Relaxed surfaces of SrMoO4 (I41/a)

Miller indices refer to the conventional cell with roughly a = 5.4 Å, c = 12.0 Å. A slab's termination, or an adsorbate's site, needn't be the most stable one. Unless it was free, the lattice is the bulk crystal's, which may come from another functional.

A (114) slab (10 Mo, 40 O and 10 Sr atoms), relaxed in r2SCAN:
60
Lattice="7.6529 0 0 3.8264 9.7193 0 0 0 29.3189" pbc="T T F"
O 7.619 8.435 7.82
Mo 6.916 8.291 9.381
Sr 10.525 8.463 9.446
O 3.49 1.716 9.53
O 5.314 9.174 9.546
O 6.639 6.586 9.659
O 6.406 1.199 9.878
O 3.015 6.046 10.08
Sr 1.155 1.784 10.504
Mo 4.907 2.007 10.517
O 5.185 3.727 10.508
O 8.269 8.786 10.474
O 2.313 3.701 11.677
Mo 2.764 5.426 11.695
Sr 6.561 5.352 11.795
O 3.381 8.44 11.885
O 4.49 1.494 12.186
O 8.986 6.275 12.313
O 7.166 2.842 12.367
O 6.196 7.819 12.36
O 1.404 0.715 12.749
O 4.212 5.655 12.722
Mo 4.792 8.719 12.926
Sr 8.607 8.74 12.918
Mo 6.752 2.333 14.014
Sr 2.923 2.411 14.006
O 6.407 0.594 14.14
O 7.123 5.417 14.308
O 5.319 3.247 14.537
O 4.425 8.164 14.57
O 7.055 9.622 14.749
O 2.334 4.82 14.782
O 8.183 2.651 15.011
O 8.899 7.474 15.179
Sr 4.73 5.656 15.313
Mo 8.553 5.734 15.305
Sr 10.525 9.047 16.401
Mo 6.687 9.068 16.393
O 3.441 2.413 16.597
O 6.249 7.353 16.57
O 1.457 0.249 16.959
O 6.32 1.793 17.006
O 8.14 5.226 16.952
O 3.163 6.574 17.133
O 8.098 9.347 17.434
Sr 1.092 2.715 17.524
Mo 4.888 2.641 17.624
O 5.34 4.366 17.642
O 2.468 4.34 18.811
Mo 2.745 6.061 18.802
Sr 6.497 6.284 18.815
O 10.864 9.001 18.845
O 4.638 2.021 19.238
O 8.9 6.869 19.441
O 1.014 1.481 19.66
O 4.163 6.352 19.788
O 6.165 8.613 19.773
Sr 8.607 9.324 19.872
Mo 4.563 9.496 19.938
O 3.86 9.352 21.498
